Relaxed structures from a DFT study of Ni substituting for Al at the coincidence interface of NiAl(110) with bcc Ta(110)

They can include metastable forms and reference structures, such as a clean host or a free molecule. Learned potentials proposed many of the starting structures, and made any amorphous part.

A periodic cell (Al47Ni49Ta36), relaxed in r2SCAN with the first 21 atoms held:
132
Lattice="8.5906 0 0 2.8635 8.0993 0 1.9081 0.719 25.8135" pbc="T T T"
Ta 4.364 1.773 21.035
Ta 7.228 1.773 21.035
Ta 10.091 1.773 21.035
Ta 4.667 7.039 21.037
Ta 7.531 7.039 21.037
Ta 10.395 7.039 21.037
Ta 3.089 4.404 21.104
Ta 5.953 4.404 21.104
Ta 8.816 4.404 21.104
Ni 4.522 8.462 23.332
Ni 7.386 8.462 23.332
Ni 10.249 8.462 23.332
Al 3.049 2.422 23.39
Al 5.913 2.422 23.39
Al 8.776 2.422 23.39
Ni 4.52 4.415 23.36
Ni 7.384 4.415 23.36
Ni 10.247 4.415 23.36
Al 5.99 6.406 23.39
Al 8.854 6.406 23.39
Al 11.718 6.406 23.39
Al 1.179 1.684 1.623
Al 4.043 1.683 1.623
Al 6.906 1.684 1.623
Ni 2.614 3.708 1.625
Ni 5.477 3.708 1.625
Ni 8.34 3.708 1.626
Al 4.048 5.733 1.622
Al 6.911 5.733 1.622
Al 9.775 5.733 1.622
Ni 5.477 7.758 1.613
Ni 8.34 7.757 1.614
Ni 11.204 7.758 1.614
Al 4.045 7.764 3.644
Al 6.91 7.764 3.644
Al 9.774 7.765 3.644
Ni 2.615 1.685 3.655
Ni 5.478 1.688 3.656
Ni 8.34 1.689 3.654
Al 4.046 3.715 3.653
Al 6.909 3.716 3.653
Al 9.774 3.716 3.652
Ni 2.615 5.743 3.651
Ni 5.478 5.743 3.653
Ni 8.341 5.745 3.652
Al 1.182 1.698 5.681
Al 4.045 1.698 5.685
Al 6.913 1.699 5.686
Ni 2.616 3.718 5.682
Ni 5.479 3.72 5.687
Ni 8.341 3.721 5.68
Al 4.044 5.745 5.683
Al 6.913 5.747 5.684
Al 9.774 5.746 5.682
Ni 5.477 7.774 5.667
Ni 8.345 7.776 5.669
Ni 11.205 7.775 5.669
Ni 2.604 1.703 7.719
Ni 5.481 1.708 7.71
Ni 8.354 1.701 7.722
Al 4.039 3.728 7.717
Al 6.913 3.729 7.717
Al 9.771 3.727 7.705
Ni 2.608 5.753 7.723
Ni 5.479 5.752 7.708
Ni 8.351 5.753 7.721
Al 4.05 7.779 7.699
Al 6.914 7.779 7.697
Al 9.779 7.778 7.702
Al 4.047 1.712 9.743
Al 6.915 1.713 9.745
Ni 2.587 3.725 9.733
Ni 5.468 3.717 9.744
Ni 8.345 3.726 9.729
Al 4.051 5.761 9.731
Al 6.909 5.762 9.731
Ni 5.484 7.814 9.713
Ni 8.357 7.799 9.714
Ni 11.223 7.804 9.72
Al 9.774 1.747 9.81
Al 9.777 5.73 9.773
Al 3.949 3.782 11.728
Al 6.919 3.773 11.728
Al 6.956 7.747 11.729
Al 4.101 7.758 11.735
Al 9.814 7.767 11.725
Ni 2.649 1.691 11.805
Ni 5.475 1.724 11.783
Ni 8.323 1.702 11.802
Ni 5.478 5.745 11.774
Ni 8.347 5.767 11.775
Ni 11.216 5.8 11.774
Ni 9.738 3.75 11.905
Ta 2.405 3.142 14.043
Ta 4.048 5.763 14.016
Ta 6.914 5.759 14.015
Ta 9.773 5.77 14.007
Ta 5.295 3.123 14.061
Ta 8.165 3.1 14.079
Ta 5.65 8.399 14.088
Ta 8.509 8.396 14.079
Ta 11.371 8.375 14.077
Ta 4.051 1.712 16.363
Ta 6.916 1.706 16.369
Ta 9.776 1.7 16.366
Ta 3.115 4.427 16.409
Ta 5.978 4.423 16.406
Ta 8.848 4.424 16.399
Ta 4.948 7.096 16.424
Ta 7.809 7.096 16.42
Ta 10.674 7.091 16.421
Ta 5.039 3.071 18.688
Ta 7.902 3.072 18.688
Ta 10.765 3.071 18.686
Ta 4.003 5.738 18.699
Ta 6.867 5.74 18.699
Ta 9.73 5.739 18.698
Ta 5.933 8.464 18.736
Ta 8.796 8.463 18.737
Ta 11.66 8.461 18.737
Ni 4.511 2.374 25.407
Ni 7.375 2.373 25.407
Ni 10.238 2.373 25.407
Al 5.953 4.42 25.409
Al 8.816 4.42 25.409
Al 11.68 4.42 25.409
Ni 4.531 6.468 25.406
Ni 7.394 6.468 25.407
Ni 10.258 6.467 25.406
Al 5.953 8.471 25.387
Al 8.817 8.47 25.388
Al 11.68 8.47 25.388

A periodic cell (Al47Ni49Ta36), relaxed in r2SCAN with the first 21 atoms held:
132
Lattice="8.5906 0 0 2.8635 8.0993 0 1.9081 0.719 25.8135" pbc="T T T"
Ta 4.364 1.773 21.035
Ta 7.228 1.773 21.035
Ta 10.091 1.773 21.035
Ta 4.667 7.039 21.037
Ta 7.531 7.039 21.037
Ta 10.395 7.039 21.037
Ta 3.089 4.404 21.104
Ta 5.953 4.404 21.104
Ta 8.816 4.404 21.104
Ni 4.522 8.462 23.332
Ni 7.386 8.462 23.332
Ni 10.249 8.462 23.332
Al 3.049 2.422 23.39
Al 5.913 2.422 23.39
Al 8.776 2.422 23.39
Ni 4.52 4.415 23.36
Ni 7.384 4.415 23.36
Ni 10.247 4.415 23.36
Al 5.99 6.406 23.39
Al 8.854 6.406 23.39
Al 11.718 6.406 23.39
Al 1.175 1.672 1.623
Al 4.038 1.672 1.624
Al 6.902 1.672 1.623
Ni 2.61 3.697 1.623
Ni 5.473 3.696 1.622
Ni 8.336 3.696 1.623
Al 4.044 5.722 1.622
Al 6.907 5.722 1.622
Al 9.771 5.722 1.622
Ni 5.473 7.747 1.616
Ni 8.336 7.747 1.616
Ni 11.2 7.747 1.617
Al 4.039 3.7 3.65
Al 6.904 3.7 3.649
Al 9.766 3.699 3.649
Al 4.04 7.748 3.648
Al 6.903 7.749 3.648
Al 9.766 7.748 3.647
Ni 2.607 1.67 3.657
Ni 5.471 1.673 3.655
Ni 8.335 1.669 3.654
Ni 2.608 5.726 3.652
Ni 5.472 5.728 3.653
Ni 8.334 5.728 3.652
Al 1.171 1.676 5.686
Al 4.04 1.677 5.686
Al 6.902 1.676 5.682
Ni 2.604 3.697 5.676
Ni 5.471 3.7 5.675
Ni 8.333 3.698 5.676
Al 4.036 5.726 5.683
Al 6.904 5.728 5.683
Al 9.765 5.727 5.682
Ni 5.469 7.755 5.679
Ni 8.333 7.756 5.675
Ni 11.198 7.753 5.673
Ni 2.603 1.675 7.711
Ni 5.481 1.68 7.72
Ni 8.32 1.682 7.723
Al 4.034 3.703 7.699
Al 6.897 3.703 7.702
Al 9.759 3.704 7.703
Ni 2.597 5.729 7.72
Ni 5.469 5.73 7.708
Ni 8.339 5.729 7.722
Al 4.034 7.754 7.715
Al 6.909 7.755 7.716
Al 9.767 7.755 7.703
Al 4.036 1.679 9.743
Al 9.757 1.677 9.745
Ni 2.59 3.691 9.715
Ni 5.463 3.678 9.713
Ni 8.314 3.687 9.72
Al 4.039 5.731 9.73
Al 6.896 5.731 9.73
Ni 5.479 7.775 9.745
Ni 8.359 7.765 9.733
Ni 11.191 7.764 9.73
Al 6.897 1.643 9.813
Al 9.761 5.76 9.77
Al 6.847 3.744 11.734
Al 9.725 3.734 11.723
Al 3.991 3.756 11.728
Al 4.027 7.73 11.731
Al 7.001 7.72 11.731
Ni 2.603 1.682 11.783
Ni 5.426 1.716 11.807
Ni 8.346 1.704 11.803
Ni 8.323 5.7 11.771
Ni 11.191 5.733 11.773
Ni 5.47 5.756 11.774
Ni 9.797 7.753 11.908
Ta 4.032 5.77 14.015
Ta 6.898 5.767 14.015
Ta 9.762 5.762 14.004
Ta 8.552 8.385 14.047
Ta 2.448 3.134 14.076
Ta 5.307 3.127 14.084
Ta 8.178 3.151 14.074
Ta 5.662 8.405 14.064
Ta 11.385 8.424 14.085
Ta 4.07 1.701 16.363
Ta 6.936 1.714 16.368
Ta 9.796 1.708 16.37
Ta 3.127 4.429 16.411
Ta 5.987 4.428 16.414
Ta 8.853 4.433 16.411
Ta 4.958 7.101 16.415
Ta 7.819 7.095 16.419
Ta 10.677 7.101 16.41
Ta 5.048 3.068 18.689
Ta 7.911 3.073 18.691
Ta 10.775 3.072 18.691
Ta 4.014 5.742 18.698
Ta 6.876 5.743 18.7
Ta 9.741 5.743 18.698
Ta 5.94 8.463 18.734
Ta 8.803 8.462 18.733
Ta 11.668 8.464 18.735
Ni 4.51 2.368 25.407
Ni 7.372 2.367 25.407
Ni 10.236 2.368 25.407
Al 5.95 4.415 25.408
Al 8.814 4.415 25.408
Al 11.677 4.415 25.408
Ni 4.529 6.463 25.407
Ni 7.392 6.462 25.407
Ni 10.255 6.462 25.406
Al 5.951 8.465 25.389
Al 8.815 8.465 25.389
Al 11.678 8.465 25.389

A periodic cell (Al47Ni49Ta36), relaxed in r2SCAN with the first 21 atoms held:
132
Lattice="8.5906 0 0 2.8635 8.0993 0 1.9081 0.719 25.8135" pbc="T T T"
Ta 4.364 1.773 21.035
Ta 7.228 1.773 21.035
Ta 10.091 1.773 21.035
Ta 4.667 7.039 21.037
Ta 7.531 7.039 21.037
Ta 10.395 7.039 21.037
Ta 3.089 4.404 21.104
Ta 5.953 4.404 21.104
Ta 8.816 4.404 21.104
Ni 4.522 8.462 23.332
Ni 7.386 8.462 23.332
Ni 10.249 8.462 23.332
Al 3.049 2.422 23.39
Al 5.913 2.422 23.39
Al 8.776 2.422 23.39
Ni 4.52 4.415 23.36
Ni 7.384 4.415 23.36
Ni 10.247 4.415 23.36
Al 5.99 6.406 23.39
Al 8.854 6.406 23.39
Al 11.718 6.406 23.39
Al 1.177 1.679 1.619
Al 4.041 1.678 1.62
Al 6.906 1.678 1.619
Ni 2.613 3.702 1.621
Ni 5.476 3.703 1.623
Ni 8.338 3.704 1.621
Al 4.048 5.728 1.62
Al 6.909 5.729 1.62
Al 9.774 5.728 1.619
Ni 5.475 7.753 1.614
Ni 8.339 7.754 1.612
Ni 11.204 7.752 1.612
Ni 2.611 1.679 3.65
Ni 5.477 1.68 3.65
Al 4.041 3.708 3.649
Al 6.91 3.709 3.649
Al 9.771 3.709 3.647
Ni 2.615 5.737 3.645
Ni 8.338 5.736 3.645
Al 4.042 7.757 3.644
Al 6.91 7.757 3.644
Al 9.771 7.757 3.642
Ni 8.339 1.68 3.652
Ni 5.476 5.736 3.654
Al 1.18 1.691 5.679
Al 4.044 1.688 5.676
Al 6.908 1.685 5.679
Ni 2.604 3.71 5.68
Ni 5.476 3.708 5.668
Ni 8.346 3.708 5.68
Al 4.043 5.737 5.683
Al 6.909 5.738 5.683
Al 9.771 5.737 5.671
Ni 5.475 7.768 5.662
Ni 8.348 7.765 5.673
Ni 11.196 7.768 5.674
Ni 2.606 1.702 7.702
Ni 5.483 1.683 7.702
Ni 8.339 1.692 7.7
Al 4.046 3.714 7.692
Al 6.902 3.716 7.693
Al 9.767 3.754 7.736
Ni 2.619 5.74 7.691
Ni 5.476 5.743 7.724
Ni 8.333 5.743 7.691
Al 9.775 7.729 7.737
Al 4.049 7.769 7.692
Al 6.907 7.771 7.691
Al 4.043 1.698 9.738
Al 6.907 1.709 9.736
Al 9.77 1.688 9.736
Ni 2.613 3.679 9.717
Ni 5.465 3.726 9.716
Ni 8.32 3.687 9.716
Al 3.981 5.748 9.722
Ni 9.772 5.749 9.726
Al 6.972 5.751 9.722
Ni 5.487 7.771 9.715
Ni 8.339 7.819 9.721
Ni 11.222 7.81 9.719
Al 4.014 3.759 11.728
Al 6.869 3.761 11.728
Al 9.738 3.807 11.681
Ni 5.477 5.752 11.73
Al 4.087 7.749 11.731
Al 9.807 7.706 11.685
Al 6.938 7.751 11.731
Ni 2.6 1.716 11.788
Ni 5.482 1.698 11.788
Ni 8.338 1.707 11.784
Ni 8.329 5.757 11.784
Ni 11.217 5.755 11.784
Ta 4.047 5.766 14.006
Ta 6.904 5.766 14.005
Ta 9.771 5.766 14.009
Ta 2.47 3.137 14.067
Ta 5.34 3.129 14.08
Ta 8.206 3.133 14.067
Ta 5.624 8.402 14.085
Ta 8.494 8.393 14.071
Ta 11.35 8.396 14.072
Ta 4.063 1.708 16.373
Ta 6.926 1.708 16.371
Ta 9.79 1.708 16.371
Ta 3.124 4.428 16.409
Ta 5.987 4.429 16.413
Ta 8.851 4.429 16.409
Ta 4.951 7.098 16.423
Ta 7.814 7.098 16.419
Ta 10.677 7.098 16.419
Ta 5.045 3.073 18.692
Ta 7.909 3.073 18.691
Ta 10.772 3.073 18.691
Ta 4.008 5.742 18.701
Ta 6.873 5.742 18.701
Ta 9.736 5.742 18.701
Ta 5.934 8.464 18.738
Ta 8.798 8.464 18.737
Ta 11.66 8.463 18.737
Ni 4.511 2.371 25.406
Ni 7.374 2.37 25.406
Ni 10.237 2.37 25.406
Al 5.953 4.418 25.407
Al 8.815 4.418 25.407
Al 11.679 4.418 25.407
Ni 4.531 6.465 25.405
Ni 7.394 6.465 25.406
Ni 10.257 6.466 25.405
Al 5.953 8.468 25.386
Al 8.816 8.468 25.387
Al 11.68 8.467 25.387

A periodic cell (Al47Ni49Ta36), relaxed in r2SCAN with the first 21 atoms held:
132
Lattice="8.5906 0 0 2.8635 8.0993 0 1.9081 0.719 25.8135" pbc="T T T"
Ta 4.364 1.773 21.035
Ta 7.228 1.773 21.035
Ta 10.091 1.773 21.035
Ta 4.667 7.039 21.037
Ta 7.531 7.039 21.037
Ta 10.395 7.039 21.037
Ta 3.089 4.404 21.104
Ta 5.953 4.404 21.104
Ta 8.816 4.404 21.104
Ni 4.522 8.462 23.332
Ni 7.386 8.462 23.332
Ni 10.249 8.462 23.332
Al 3.049 2.422 23.39
Al 5.913 2.422 23.39
Al 8.776 2.422 23.39
Ni 4.52 4.415 23.36
Ni 7.384 4.415 23.36
Ni 10.247 4.415 23.36
Al 5.99 6.406 23.39
Al 8.854 6.406 23.39
Al 11.718 6.406 23.39
Al 1.177 1.678 1.621
Al 4.042 1.677 1.62
Al 6.904 1.679 1.62
Ni 2.614 3.7 1.62
Ni 5.475 3.701 1.622
Ni 8.338 3.704 1.621
Al 4.045 5.728 1.618
Al 6.91 5.727 1.619
Al 9.775 5.727 1.618
Ni 5.476 7.751 1.611
Ni 8.34 7.753 1.612
Ni 11.201 7.754 1.611
Ni 2.615 1.677 3.65
Al 4.041 3.707 3.649
Al 6.909 3.708 3.649
Al 9.772 3.706 3.647
Ni 2.612 5.735 3.645
Ni 5.474 5.735 3.644
Ni 8.342 5.735 3.644
Al 4.043 7.757 3.641
Al 6.906 7.755 3.642
Al 9.774 7.757 3.642
Ni 5.475 1.679 3.655
Ni 8.336 1.68 3.65
Al 1.18 1.687 5.671
Al 4.043 1.687 5.686
Al 6.908 1.687 5.686
Ni 2.605 3.709 5.683
Ni 5.474 3.71 5.669
Ni 8.347 3.705 5.681
Al 4.043 5.739 5.674
Al 6.908 5.736 5.671
Al 9.771 5.734 5.674
Ni 5.469 7.767 5.672
Ni 8.341 7.763 5.66
Ni 11.208 7.763 5.674
Ni 2.615 1.688 7.699
Ni 5.475 1.693 7.728
Ni 8.336 1.692 7.698
Al 4.046 3.719 7.692
Al 6.897 3.72 7.691
Al 9.77 3.68 7.734
Ni 2.611 5.741 7.698
Ni 8.345 5.726 7.696
Ni 5.471 5.756 7.695
Al 4.045 7.8 7.727
Al 6.919 7.763 7.688
Al 9.768 7.764 7.689
Al 3.98 1.698 9.748
Al 6.97 1.699 9.747
Ni 9.77 1.7 9.749
Ni 2.614 3.725 9.708
Ni 5.468 3.674 9.713
Ni 8.317 3.733 9.709
Al 4.045 5.735 9.716
Al 6.908 5.749 9.718
Al 9.771 5.763 9.716
Ni 5.497 7.765 9.704
Ni 8.347 7.824 9.713
Ni 11.203 7.773 9.703
Al 9.741 3.724 11.681
Al 4.011 3.764 11.724
Al 6.862 3.768 11.726
Al 6.953 7.741 11.727
Al 9.806 7.745 11.725
Al 4.076 7.786 11.681
Ni 2.602 1.706 11.809
Ni 5.473 1.706 11.777
Ni 8.344 1.706 11.808
Ni 8.351 5.734 11.761
Ni 5.465 5.774 11.761
Ni 11.204 5.754 11.756
Ta 4.044 5.766 14.008
Ta 6.907 5.765 14.01
Ta 9.769 5.765 14.008
Ta 2.472 3.138 14.072
Ta 5.336 3.132 14.075
Ta 8.204 3.134 14.07
Ta 5.623 8.395 14.075
Ta 8.491 8.397 14.078
Ta 11.355 8.39 14.076
Ta 4.062 1.709 16.372
Ta 6.925 1.707 16.371
Ta 9.789 1.708 16.371
Ta 3.122 4.43 16.411
Ta 5.986 4.429 16.412
Ta 8.85 4.43 16.411
Ta 4.949 7.097 16.421
Ta 7.813 7.098 16.422
Ta 10.677 7.098 16.421
Ta 5.044 3.073 18.692
Ta 7.908 3.073 18.691
Ta 10.771 3.073 18.691
Ta 4.008 5.742 18.702
Ta 6.872 5.742 18.701
Ta 9.735 5.742 18.702
Ta 5.934 8.464 18.737
Ta 8.797 8.464 18.738
Ta 11.661 8.463 18.737
Ni 4.511 2.37 25.407
Ni 7.374 2.371 25.407
Ni 10.237 2.371 25.406
Al 5.952 4.417 25.406
Al 8.815 4.418 25.407
Al 11.679 4.417 25.407
Ni 4.53 6.465 25.404
Ni 7.394 6.466 25.405
Ni 10.257 6.465 25.405
Al 5.953 8.468 25.386
Al 8.816 8.468 25.386
Al 11.68 8.468 25.386

A slab (Al47Ni49Ta36), relaxed in r2SCAN with the first 21 atoms held:
132
Lattice="8.5906 0 0 2.8635 8.0993 0 0 0 36.48" pbc="T T F"
Ta 1.503 1.775 13.38
Ta 4.367 1.775 13.38
Ta 7.23 1.775 13.38
Ta 3.086 4.408 13.448
Ta 5.95 4.408 13.448
Ta 8.814 4.408 13.448
Ta 4.67 7.041 13.38
Ta 7.533 7.041 13.38
Ta 10.397 7.041 13.38
Ni 1.654 0.359 15.676
Ni 4.518 0.359 15.676
Ni 7.381 0.359 15.676
Al 3.048 2.416 15.734
Al 5.911 2.416 15.734
Al 8.775 2.416 15.734
Ni 1.654 4.408 15.704
Ni 4.518 4.408 15.704
Ni 7.382 4.408 15.704
Al 3.125 6.4 15.734
Al 5.989 6.4 15.734
Al 8.852 6.4 15.734
Ta 0.221 0.361 6.505
Ta 3.085 0.361 6.506
Ta 5.949 0.36 6.506
Ta 2.129 3.048 6.503
Ta 4.994 3.049 6.504
Ta 7.856 3.048 6.504
Ta 4.041 5.771 6.503
Ta 6.905 5.772 6.504
Ta 9.768 5.772 6.504
Ta 1.189 1.707 8.745
Ta 4.053 1.707 8.745
Ta 6.916 1.707 8.745
Ta 3.085 4.41 8.726
Ta 5.949 4.41 8.726
Ta 8.812 4.41 8.726
Ta 4.981 7.112 8.745
Ta 7.845 7.112 8.745
Ta 10.709 7.112 8.745
Ta 2.166 3.08 11.049
Ta 5.03 3.08 11.049
Ta 7.893 3.08 11.049
Ta 4.004 5.738 11.049
Ta 6.868 5.738 11.049
Ta 9.732 5.738 11.049
Ta 0.222 0.36 11.101
Ta 3.085 0.359 11.101
Ta 5.949 0.36 11.101
Al 0.223 0.36 17.728
Al 3.087 0.36 17.728
Al 5.95 0.36 17.729
Ni 1.645 2.362 17.747
Ni 4.509 2.362 17.748
Ni 7.372 2.362 17.748
Al 3.086 4.409 17.749
Al 5.95 4.409 17.749
Al 8.813 4.409 17.749
Ni 4.528 6.457 17.745
Ni 7.392 6.457 17.745
Ni 10.255 6.458 17.745
Ni 1.655 0.36 19.765
Ni 4.517 0.36 19.768
Ni 7.382 0.363 19.767
Al 3.083 2.386 19.773
Al 5.947 2.386 19.774
Al 8.812 2.387 19.773
Ni 1.654 4.412 19.774
Ni 4.518 4.409 19.775
Ni 7.382 4.412 19.777
Al 3.089 6.435 19.769
Al 5.953 6.434 19.768
Al 8.816 6.436 19.768
Al 0.223 0.363 21.794
Al 3.083 0.363 21.794
Al 5.952 0.364 21.795
Ni 1.654 2.384 21.801
Ni 4.516 2.384 21.799
Ni 7.383 2.383 21.8
Al 3.086 4.412 21.798
Al 5.948 4.411 21.799
Al 8.817 4.412 21.799
Ni 4.52 6.44 21.788
Ni 7.382 6.441 21.792
Ni 10.245 6.442 21.788
Ni 1.649 0.365 23.823
Ni 4.516 0.368 23.808
Ni 7.389 0.364 23.823
Al 3.085 2.393 23.829
Al 5.95 2.389 23.826
Al 8.815 2.385 23.829
Ni 1.661 4.412 23.831
Ni 4.511 4.414 23.83
Ni 7.384 4.409 23.816
Al 3.087 6.438 23.814
Al 5.95 6.437 23.819
Al 8.814 6.439 23.818
Al 3.09 0.368 25.834
Al 5.942 0.372 25.832
Al 5.958 4.407 25.836
Al 8.81 4.411 25.837
Ni 4.537 6.436 25.829
Ni 10.226 6.444 25.829
Al 0.227 0.322 25.876
Ni 1.655 2.39 25.861
Ni 4.508 2.404 25.862
Ni 7.392 2.376 25.862
Al 3.083 4.458 25.88
Ni 7.382 6.44 25.851
Ni 1.663 0.362 27.849
Ni 4.519 0.357 27.847
Ni 7.372 0.369 27.848
Ni 3.087 6.439 27.827
Al 5.921 6.44 27.843
Al 8.843 6.44 27.843
Al 3.082 2.379 27.875
Al 5.95 2.39 27.875
Al 8.819 2.401 27.875
Ni 1.646 4.418 27.852
Ni 4.529 4.41 27.851
Ni 7.381 4.424 27.851
Ni 4.538 6.437 29.737
Ni 10.226 6.442 29.737
Ni 1.655 2.39 29.792
Ni 4.516 2.392 29.79
Ni 7.385 2.388 29.79
Ni 7.382 6.44 29.755
Al 0.225 0.333 29.896
Al 3.085 4.447 29.897
Al 3.085 0.361 29.97
Al 5.95 0.362 29.968
Al 5.95 4.419 29.969
Al 8.816 4.419 29.971

A slab (Al47Ni49Ta36, net moment 0.5 μB), relaxed in r2SCAN with the first 21 atoms held:
132
Lattice="8.5906 0 0 2.8635 8.0993 0 0 0 36.48" pbc="T T F"
Ta 1.503 1.775 13.38
Ta 4.367 1.775 13.38
Ta 7.23 1.775 13.38
Ta 3.086 4.408 13.448
Ta 5.95 4.408 13.448
Ta 8.814 4.408 13.448
Ta 4.67 7.041 13.38
Ta 7.533 7.041 13.38
Ta 10.397 7.041 13.38
Ni 1.654 0.359 15.676
Ni 4.518 0.359 15.676
Ni 7.381 0.359 15.676
Al 3.048 2.416 15.734
Al 5.911 2.416 15.734
Al 8.775 2.416 15.734
Ni 1.654 4.408 15.704
Ni 4.518 4.408 15.704
Ni 7.382 4.408 15.704
Al 3.125 6.4 15.734
Al 5.989 6.4 15.734
Al 8.852 6.4 15.734
Ta 0.221 0.36 6.505
Ta 3.085 0.36 6.505
Ta 5.949 0.36 6.505
Ta 2.129 3.048 6.503
Ta 4.993 3.049 6.503
Ta 7.856 3.048 6.504
Ta 4.041 5.771 6.503
Ta 6.905 5.771 6.504
Ta 9.768 5.771 6.504
Ta 1.189 1.707 8.745
Ta 4.052 1.706 8.744
Ta 6.916 1.707 8.745
Ta 3.085 4.409 8.726
Ta 5.949 4.409 8.726
Ta 8.812 4.409 8.726
Ta 4.981 7.112 8.744
Ta 7.845 7.112 8.745
Ta 10.709 7.112 8.744
Ta 2.166 3.08 11.049
Ta 5.03 3.08 11.049
Ta 7.893 3.08 11.049
Ta 4.004 5.738 11.049
Ta 6.868 5.738 11.049
Ta 9.732 5.738 11.049
Ta 0.222 0.359 11.101
Ta 3.086 0.359 11.101
Ta 5.949 0.359 11.101
Al 0.223 0.359 17.728
Al 3.086 0.359 17.728
Al 5.95 0.359 17.728
Ni 1.645 2.361 17.747
Ni 4.508 2.361 17.747
Ni 7.372 2.361 17.747
Al 3.086 4.408 17.749
Al 5.95 4.409 17.749
Al 8.814 4.409 17.749
Ni 4.528 6.456 17.747
Ni 7.392 6.456 17.747
Ni 10.255 6.456 17.747
Ni 1.655 0.358 19.766
Ni 4.518 0.359 19.765
Ni 7.382 0.36 19.766
Al 3.084 2.384 19.772
Al 5.947 2.384 19.772
Al 8.811 2.384 19.772
Ni 1.655 4.409 19.775
Ni 4.519 4.409 19.774
Ni 7.381 4.408 19.774
Al 3.089 6.433 19.772
Al 5.953 6.433 19.772
Al 8.816 6.433 19.772
Al 0.223 0.359 21.794
Al 3.089 0.359 21.793
Al 5.947 0.359 21.793
Ni 1.656 2.38 21.794
Ni 4.517 2.381 21.797
Ni 7.38 2.379 21.795
Al 3.086 4.41 21.799
Al 5.95 4.409 21.799
Al 8.814 4.408 21.799
Ni 4.52 6.439 21.795
Ni 7.383 6.436 21.797
Ni 10.243 6.438 21.794
Ni 1.66 0.362 23.813
Ni 4.518 0.359 23.825
Ni 7.376 0.357 23.812
Al 3.086 2.385 23.826
Al 5.95 2.384 23.825
Al 8.813 2.384 23.82
Ni 1.655 4.409 23.827
Ni 4.517 4.411 23.825
Ni 7.383 4.407 23.825
Al 3.087 6.434 23.82
Al 5.95 6.434 23.825
Al 8.813 6.433 23.826
Al 0.223 0.359 25.823
Al 3.09 0.359 25.849
Al 5.946 0.36 25.85
Al 3.085 4.409 25.843
Al 5.95 4.409 25.84
Al 8.815 4.409 25.843
Ni 1.648 2.381 25.863
Ni 4.519 2.385 25.863
Ni 7.388 2.384 25.862
Ni 4.512 6.434 25.862
Ni 7.381 6.434 25.863
Ni 10.252 6.438 25.863
Ni 1.657 0.357 27.825
Ni 7.379 0.362 27.826
Ni 1.655 4.409 27.841
Ni 4.518 4.404 27.846
Ni 7.382 4.414 27.846
Ni 4.518 0.359 27.889
Al 3.084 2.385 27.879
Al 5.951 2.388 27.878
Al 8.814 2.366 27.894
Al 5.948 6.43 27.878
Al 8.816 6.433 27.879
Al 3.086 6.452 27.894
Ni 0.223 0.359 29.807
Ni 4.522 2.349 29.793
Ni 1.645 2.405 29.791
Ni 7.387 2.416 29.788
Ni 4.513 6.402 29.788
Ni 10.255 6.414 29.791
Ni 7.377 6.47 29.793
Al 2.985 0.358 29.972
Al 6.05 0.361 29.972
Al 3.088 4.382 29.961
Al 5.95 4.409 29.968
Al 8.811 4.437 29.961
